Relaxed crystal structures

Ba2Ir (Fm-3m), relaxed in r2SCAN+rVV10:
{"group": "Fm-3m", "cell": {"a": 7.391}, "sites": [["Ba", "8c", 0.25, 0.25, 0.25], ["Ir", "4a", 0, 0, 0]]}

Ba2As (R-3m), relaxed in LDA:
{"group": "R-3m", "cell": {"a": 4.597, "c": 23.62}, "sites": [["Ba", "6c", 0, 0, 0.26], ["As", "3a", 0, 0, 0]]}

Ba2Au (R-3m), relaxed in r2SCAN+rVV10:
{"group": "R-3m", "cell": {"a": 4.726, "c": 22.542}, "sites": [["Ba", "6c", 0, 0, 0.2551], ["Au", "3a", 0, 0, 0]]}

Ba2Pd (R-3m), relaxed in r2SCAN+rVV10:
{"group": "R-3m", "cell": {"a": 4.58, "c": 22.134}, "sites": [["Ba", "6c", 0, 0, 0.2561], ["Pd", "3a", 0, 0, 0]]}
